Relaxed surfaces of Ta3S4 (P63/m)

Miller indices refer to the conventional cell with roughly a = 9.6 Å, c = 3.3 Å. A slab's termination, or an adsorbate's site, needn't be the most stable one. Unless it was free, the lattice is the bulk crystal's, which may come from another functional.

A (10-10) slab with S2Ta beyond the crystal's formula (S14Ta10), relaxed in r2SCAN:
24
Lattice="3.3396 0 0 0 9.6339 0 0 0 26.8289" pbc="T T F"
S 2.505 1.794 7.484
S 0.835 4.756 7.733
S 0.835 8.276 7.956
Ta 2.505 6.525 8.4
Ta 0.835 1.058 9.124
Ta 2.505 3.474 9.259
Ta 0.835 7.54 10.387
S 2.505 9.496 10.639
S 2.505 5.743 10.705
S 0.835 2.732 10.918
Ta 0.835 0.649 12.463
S 0.835 7.846 12.973
S 2.505 1.788 13.856
Ta 2.505 8.985 14.366
S 2.505 6.902 15.911
S 0.835 3.891 16.124
S 0.835 0.138 16.19
Ta 2.505 2.094 16.441
Ta 0.835 6.16 17.569
Ta 2.505 8.576 17.705
Ta 0.835 3.109 18.429
S 2.505 1.358 18.873
S 2.505 4.878 19.096
S 0.835 7.839 19.345

A (10-10) slab with S2 beyond the crystal's formula (S34Ta24), relaxed in r2SCAN:
58
Lattice="3.3396 0 0 0 19.2678 0 0 0 36.3439" pbc="T T F"
S 2.447 0.725 7.144
Ta 0.777 0.514 8.821
S 0.777 17.47 9.393
S 2.447 1.638 10.278
Ta 2.447 18.476 10.92
S 2.447 6.774 12.168
S 2.447 16.26 12.276
S 0.777 9.705 12.498
S 0.777 3.649 12.621
S 0.777 19.165 12.659
S 0.777 13.208 12.809
Ta 2.447 1.866 12.893
Ta 2.447 11.454 13.208
Ta 0.777 5.999 13.789
Ta 2.447 8.396 13.997
Ta 0.777 15.616 13.962
Ta 2.447 17.888 14.154
Ta 0.777 2.817 14.975
Ta 0.777 12.42 15.22
S 2.447 1.037 15.253
S 2.447 4.76 15.283
S 2.447 10.617 15.493
S 2.447 14.381 15.499
S 0.777 7.612 15.642
S 0.777 17.262 15.831
Ta 0.777 5.484 17.126
Ta 0.777 15.11 17.346
S 0.777 3.035 17.594
S 0.777 12.671 17.806
S 2.447 6.596 18.538
S 2.447 16.233 18.75
Ta 2.447 4.158 18.998
Ta 2.447 13.784 19.218
S 2.447 2.006 20.513
S 2.447 11.655 20.702
S 0.777 4.887 20.845
S 0.777 8.65 20.851
Ta 2.447 6.847 21.124
S 0.777 14.508 21.061
S 0.777 18.231 21.091
Ta 2.447 16.451 21.369
Ta 0.777 1.38 22.19
Ta 0.777 10.871 22.346
Ta 2.447 3.652 22.382
Ta 2.447 13.268 22.555
Ta 0.777 7.814 23.136
S 2.447 6.06 23.535
Ta 0.777 17.402 23.451
S 2.447 0.102 23.684
S 2.447 15.619 23.723
S 2.447 9.563 23.846
S 0.777 3.008 24.068
S 0.777 12.493 24.176
Ta 0.777 0.792 25.423
S 0.777 17.63 26.066
S 2.447 1.798 26.951
Ta 2.447 18.753 27.523
S 0.777 18.543 29.2

A (10-10) slab with S4Ta2 beyond the crystal's formula (S12Ta8), relaxed in r2SCAN:
20
Lattice="3.3396 0 0 0 9.6339 0 0 0 28.8053" pbc="T T F"
S 2.505 0.985 7.57
Ta 0.835 0.737 9.242
S 0.835 8.044 9.761
S 2.505 1.829 10.723
Ta 2.505 9.017 11.307
S 2.505 6.766 12.611
S 0.835 0.018 13.063
S 0.835 3.74 13.12
Ta 2.505 1.959 13.337
Ta 0.835 6.094 14.278
Ta 2.505 8.357 14.527
Ta 0.835 2.858 15.468
S 2.505 1.077 15.685
S 2.505 4.799 15.743
S 0.835 7.685 16.194
Ta 0.835 5.433 17.498
S 0.835 2.988 18.082
S 2.505 6.407 19.044
Ta 2.505 4.08 19.563
S 0.835 3.832 21.235
